Relaxed structures from a DFT study of anatase TiO2 with 1 Ca for Ti and 2 Ta for Ti in 16 formula units; lowest arrangement found, stress-free

They can include metastable forms, forms that only their symmetry keeps from distorting, and reference structures, such as a clean host or a free molecule. Many lattices were held, and may come from another functional. Learned potentials proposed many of the starting structures, and made any amorphous part.

A crystal, started in the anatase structure (CaTa2Ti13O32), loosely relaxed in PBEsol with the lattice free:
{"group": "C2", "cell": {"a": 10.767, "b": 10.769, "c": 9.788, "beta": 90.08}, "sites": [["Ca", "2a", 0, 0.0073, 0], ["O", "4c", 0.0003, 0.253, 0.7034], ["O", "4c", 0.0014, 0.501, 0.2061], ["O", "4c", 0.003, 0.7487, 0.2982], ["O", "4c", 0.0031, 0.0034, 0.2323], ["O", "4c", 0.1234, 0.3765, 0.545], ["O", "4c", 0.1235, 0.6264, 0.0479], ["O", "4c", 0.1235, 0.6231, 0.4577], ["O", "4c", 0.1242, 0.3786, 0.9534], ["O", "4c", 0.1267, 0.1275, 0.4626], ["O", "4c", 0.1268, 0.874, 0.5342], ["O", "4c", 0.1346, 0.8668, 0.9397], ["O", "4c", 0.138, 0.1396, 0.0621], ["O", "4c", 0.2469, 0.5011, 0.7041], ["O", "4c", 0.2488, 0.2511, 0.7965], ["O", "4c", 0.2488, 0.5047, 0.298], ["O", "4c", 0.2491, 0.7519, 0.7641], ["Ta", "4c", 0.1217, 0.8808, 0.7409], ["Ti", "2a", 0, 0.5006, 0], ["Ti", "2b", 0, 0.2485, 0.5], ["Ti", "2b", 0, 0.7415, 0.5], ["Ti", "4c", 0.1219, 0.376, 0.7489], ["Ti", "4c", 0.1263, 0.625, 0.2481], ["Ti", "4c", 0.1297, 0.1328, 0.2572], ["Ti", "4c", 0.2477, 0.5002, 0.5088], ["Ti", "4c", 0.2489, 0.2519, 0.9974]]}

A crystal, started in the anatase structure (1 Ca, 32 O, 2 Ta and 13 Ti atoms), loosely relaxed in PBEsol with the lattice free:
48
Lattice="7.6153 0.0023 0.0083 0.0022 7.5822 0.0123 0.0101 0.0158 9.8531" pbc="T T T"
Ti 0.002 3.748 0.02
Ta 7.616 7.558 0.043
O 3.808 1.824 0.215
O 7.61 1.879 0.517
O 0.002 5.635 0.499
O 3.811 3.982 1.846
O 3.81 7.27 1.835
O 7.615 3.769 2.067
O 7.614 7.524 2.07
Ca 3.805 1.809 2.472
Ti 7.615 5.641 2.589
Ti 3.809 5.659 2.644
Ti 7.611 1.915 2.656
O 1.885 5.631 3.01
O 5.733 5.633 3.016
O 1.768 1.748 3.102
O 5.841 1.753 3.126
O 3.808 5.73 4.561
O 7.616 5.699 4.564
O 7.616 2.033 4.681
O 3.802 1.945 4.793
Ti 1.839 1.898 4.978
Ti 5.609 1.905 4.99
Ti 1.885 5.697 5.001
Ti 5.726 5.7 5.007
O 1.903 3.823 5.415
O 5.715 3.827 5.422
O 1.872 7.579 5.423
O 5.737 7.579 5.431
O 1.821 1.903 7.021
O 5.805 1.905 7.027
O 1.917 5.695 6.984
O 5.727 5.696 6.992
Ti 1.886 3.8 7.342
Ti 5.775 3.8 7.348
Ti 1.942 0.038 7.351
Ti 5.713 0.037 7.354
O 3.818 0.058 7.727
O 3.818 3.735 7.731
O 0.015 3.847 7.851
O 0.012 7.546 7.855
O 1.869 3.745 9.395
O 5.77 3.749 9.397
O 1.898 7.584 9.397
O 5.74 7.582 9.404
O 3.817 5.67 9.733
Ta 3.819 3.709 9.753
Ti 3.819 7.45 9.768

A crystal, started in the anatase structure (CaTa2Ti13O32), loosely relaxed in PBEsol with the lattice free:
{"group": "C2", "cell": {"a": 10.775, "b": 10.758, "c": 9.761, "beta": 90.38}, "sites": [["Ca", "2a", 0, 0.5006, 0], ["O", "4c", 0.0002, 0.2481, 0.7017], ["O", "4c", 0.0012, 0, 0.7956], ["O", "4c", 0.0014, 0.5039, 0.7611], ["O", "4c", 0.0021, 0.7522, 0.7023], ["O", "4c", 0.1225, 0.1227, 0.4564], ["O", "4c", 0.1232, 0.8767, 0.5434], ["O", "4c", 0.1234, 0.1233, 0.0459], ["O", "4c", 0.1241, 0.3605, 0.9322], ["O", "4c", 0.1245, 0.8742, 0.9569], ["O", "4c", 0.1274, 0.373, 0.5346], ["O", "4c", 0.1282, 0.6283, 0.465], ["O", "4c", 0.1413, 0.6234, 0.0651], ["O", "4c", 0.2434, 0.7566, 0.2236], ["O", "4c", 0.2469, 0.0014, 0.7013], ["O", "4c", 0.248, 0.2525, 0.2031], ["O", "4c", 0.2483, 0.0031, 0.2974], ["Ta", "4c", 0.2493, 0.2501, 0.991], ["Ti", "2a", 0, 0.0004, 0], ["Ti", "2b", 0, 0.2483, 0.5], ["Ti", "2b", 0, 0.749, 0.5], ["Ti", "4c", 0.1171, 0.3841, 0.7369], ["Ti", "4c", 0.1232, 0.1248, 0.2561], ["Ti", "4c", 0.1245, 0.8762, 0.7433], ["Ti", "4c", 0.1284, 0.6287, 0.2632], ["Ti", "4c", 0.2494, 0.9987, 0.4992]]}

A crystal, started in the anatase structure (1 Ca, 32 O, 2 Ta and 13 Ti atoms), loosely relaxed in PBEsol with the lattice free:
48
Lattice="7.6227 -0.0015 0.0008 -0.0015 7.6192 0.0179 0.001 0.0222 9.7661" pbc="T T T"
Ti 3.823 0.017 0.01
Ti 3.826 3.85 0.019
O 0.012 5.727 0.341
O 0.013 1.921 0.421
O 3.792 1.918 0.437
O 3.785 5.727 0.373
O 3.794 0.026 1.984
O 7.621 0.042 1.972
O 3.809 3.803 1.992
O 7.604 3.785 1.983
Ti 3.84 1.916 2.374
Ti 7.563 1.915 2.399
Ti 3.749 5.727 2.388
Ta 7.572 5.724 2.372
O 1.898 5.698 2.628
O 5.681 5.72 2.64
O 1.902 1.919 2.872
O 5.713 1.9 2.889
O 0.143 5.75 4.319
O 3.616 5.753 4.298
O 3.813 1.92 4.448
O 7.616 1.917 4.429
Ta 1.904 1.922 4.891
Ti 1.908 5.731 4.906
Ca 5.672 5.725 4.935
Ti 5.705 1.909 4.98
O 1.895 0.02 5.352
O 1.895 3.827 5.352
O 5.754 0.163 5.518
O 5.756 3.666 5.495
O 1.917 1.922 6.921
O 1.906 5.729 6.905
O 5.668 1.913 7.124
O 5.702 5.726 7.216
Ti 5.705 3.706 7.381
Ti 1.937 3.847 7.421
Ti 5.707 7.507 7.41
Ti 1.934 7.609 7.429
O 0.02 0.037 7.79
O 0.015 3.794 7.793
O 3.789 3.823 7.797
O 3.783 7.629 7.814
O 1.908 0.05 9.35
O 5.713 0.063 9.426
O 1.908 3.838 9.353
O 5.712 3.803 9.43
Ti 7.601 0.076 9.693
Ti 7.594 3.829 9.698

A crystal, started in the anatase structure (CaTa2Ti13O32), loosely relaxed in PBEsol with the lattice free:
{"group": "Pm", "cell": {"a": 7.614, "b": 7.624, "c": 9.805, "beta": 90.27}, "sites": [["Ca", "1b", 0.9985, 0.5, 0.0061], ["O", "1a", 0.0008, 0, 0.7461], ["O", "1a", 0.2466, 0, 0.4565], ["O", "1a", 0.2508, 0, 0.0505], ["O", "1a", 0.4975, 0, 0.7966], ["O", "1a", 0.4986, 0, 0.2093], ["O", "1a", 0.7449, 0, 0.0509], ["O", "1a", 0.7459, 0, 0.4574], ["O", "1a", 0.9986, 0, 0.2097], ["O", "1b", 0.2563, 0.5, 0.4626], ["O", "1b", 0.2693, 0.5, 0.0614], ["O", "1b", 0.4999, 0.5, 0.2301], ["O", "1b", 0.5004, 0.5, 0.7989], ["O", "1b", 0.7287, 0.5, 0.0653], ["O", "1b", 0.7389, 0.5, 0.4634], ["O", "1b", 0.9975, 0.5, 0.7754], ["O", "1b", 0.9988, 0.5, 0.2374], ["O", "2c", 0.2527, 0.2552, 0.7028], ["O", "2c", 0.2528, 0.2473, 0.2968], ["O", "2c", 0.4964, 0.2441, 0.5438], ["O", "2c", 0.4983, 0.248, 0.9544], ["O", "2c", 0.7429, 0.2526, 0.7026], ["O", "2c", 0.7457, 0.2468, 0.2978], ["O", "2c", 0.9967, 0.2205, 0.9386], ["O", "2c", 0.9972, 0.2546, 0.5338], ["Ta", "2c", 0.998, 0.2493, 0.7381], ["Ti", "1a", 0.2544, 0, 0.2542], ["Ti", "1a", 0.4981, 0, 0.0011], ["Ti", "1a", 0.7444, 0, 0.2547], ["Ti", "1a", 0.9979, 0, 0.0166], ["Ti", "1b", 0.2665, 0.5, 0.254], ["Ti", "1b", 0.4996, 0.5, 0.007], ["Ti", "1b", 0.7647, 0.5, 0.2567], ["Ti", "2c", 0.2519, 0.2518, 0.4925], ["Ti", "2c", 0.4978, 0.2514, 0.7534], ["Ti", "2c", 0.7377, 0.2512, 0.4933]]}

A crystal, started in the anatase structure (1 Ca, 32 O, 2 Ta and 13 Ti atoms), relaxed in PBEsol with the lattice free:
48
Lattice="7.6249 -0.0021 0.0086 -0.002 7.5779 -0.0117 0.0104 -0.0143 9.834" pbc="T T T"
Ti 3.814 3.77 0.079
Ti 7.56 3.774 0.085
O 3.788 1.892 0.436
O 7.605 1.891 0.44
O 3.885 5.688 0.385
O 7.525 5.687 0.386
O 3.802 0.03 2.007
O 7.611 0.029 2.009
O 3.841 3.774 1.996
O 7.575 3.773 2.001
Ti 3.828 1.876 2.443
Ti 7.59 1.873 2.444
Ti 0.101 5.702 2.351
Ti 3.843 5.705 2.354
O 1.902 5.721 2.585
O 5.7 5.777 2.755
O 1.894 1.906 2.885
O 5.706 1.888 2.886
O 3.904 5.552 4.289
O 7.508 5.569 4.274
O 3.827 1.906 4.432
O 7.583 1.899 4.436
Ti 1.893 1.899 4.799
Ta 5.706 5.681 4.84
Ti 5.707 1.891 4.9
Ca 1.895 5.741 4.924
O 5.702 0.002 5.359
O 5.712 3.763 5.394
O 1.892 0.263 5.566
O 1.886 3.586 5.561
O 5.708 1.887 6.933
O 5.715 5.681 6.917
O 1.896 5.724 7.182
Ti 5.709 3.764 7.436
Ti 5.71 0.013 7.473
Ti 1.896 0.103 7.494
O 1.903 1.901 7.48
Ta 1.895 3.85 7.504
O 7.592 -0.009 7.875
O 3.843 3.818 7.873
O 7.574 3.811 7.88
O 3.824 7.565 7.86
O 5.708 0.037 9.41
O 5.706 3.713 9.419
O 1.897 3.829 9.536
O 1.894 7.526 9.502
Ti 3.776 7.559 9.821
Ti 7.61 7.557 9.829

A crystal, started in the anatase structure (1 Ca, 32 O, 2 Ta and 13 Ti atoms), relaxed in r2SCAN+rVV10 with the lattice free:
48
Lattice="7.6334 -0.0018 0.0103 -0.0018 7.6078 -0.0108 0.0128 -0.0133 9.7569" pbc="T T T"
Ti 3.768 0.003 0.005
Ti 7.61 0.001 0.014
Ti 3.814 3.777 0.084
Ti 7.568 3.78 0.091
O 3.798 1.9 0.437
O 7.605 1.9 0.441
O 3.867 5.712 0.368
O 7.555 5.711 0.369
O 3.802 0.033 2.007
O 7.626 0.033 2.009
O 3.846 3.788 1.996
O 7.585 3.786 2.002
Ti 0.104 5.727 2.326
Ti 3.851 5.729 2.332
Ti 3.819 1.885 2.452
Ti 7.616 1.882 2.454
O 1.906 5.733 2.541
O 5.71 5.793 2.717
O 1.898 1.92 2.897
O 5.713 1.895 2.882
O 3.92 5.588 4.264
O 7.514 5.61 4.25
O 3.826 1.913 4.44
O 7.599 1.903 4.444
Ti 1.897 1.905 4.849
Ta 5.717 5.707 4.809
Ti 5.716 1.901 4.878
Ca 1.901 5.756 4.861
O 5.709 0.002 5.32
O 5.723 3.785 5.349
O 1.893 0.21 5.497
O 1.883 3.65 5.482
O 5.714 1.899 6.902
O 5.724 5.705 6.882
O 1.899 5.743 7.147
O 1.912 1.912 7.242
Ti 5.717 0.016 7.413
Ti 1.898 0.083 7.408
Ti 5.716 3.782 7.38
Ta 1.898 3.863 7.423
O 3.826 0.001 7.798
O 7.607 0.008 7.801
O 3.842 3.82 7.8
O 7.59 3.811 7.809
O 5.716 0.033 9.348
O 1.899 -0.008 9.43
O 5.713 3.739 9.358
O 1.9 3.803 9.455

A crystal, started in the anatase structure (1 Ca, 32 O, 2 Ta and 13 Ti atoms), relaxed in LDA with the lattice free:
48
Lattice="7.5491 -0.004 0.0151 -0.004 7.5526 -0.0158 0.0188 -0.0198 9.6842" pbc="T T T"
Ti 3.749 0.016 0.015
Ti 7.542 0.019 0.028
Ti 3.789 3.759 0.087
Ti 7.501 3.758 0.097
O 3.771 1.892 0.44
O 7.522 1.891 0.45
O 3.817 5.675 0.365
O 7.482 5.674 0.367
O 3.751 0.042 1.993
O 7.545 0.042 2.003
O 3.802 3.768 1.985
O 7.493 3.767 1.993
Ti 0.048 5.698 2.301
Ti 3.755 5.694 2.311
Ti 3.758 1.88 2.44
Ti 7.533 1.882 2.453
O 1.878 5.733 2.528
O 5.646 5.821 2.704
O 1.873 1.922 2.886
O 5.642 1.893 2.876
O 3.865 5.461 4.219
O 7.429 5.46 4.211
O 3.767 1.87 4.426
O 7.51 1.883 4.421
Ti 5.654 1.878 4.848
Ca 1.871 5.708 4.809
Ta 5.649 5.652 4.769
Ti 1.881 1.881 4.859
O 5.644 -0.013 5.288
O 5.64 3.737 5.326
O 1.807 3.641 5.424
O 1.781 0.174 5.456
O 5.691 5.653 6.832
O 5.664 1.869 6.858
O 1.992 1.889 7.084
O 1.922 5.699 7.079
Ti 1.887 0.047 7.346
Ti 5.667 3.74 7.32
Ti 5.664 0.001 7.356
Ta 1.894 3.817 7.352
O 3.802 -0.018 7.74
O 3.822 3.797 7.749
O 7.545 0.017 7.751
O 7.525 3.754 7.756
O 5.668 0.024 9.286
O 5.667 3.714 9.294
O 1.892 0.012 9.351
O 1.892 3.752 9.378
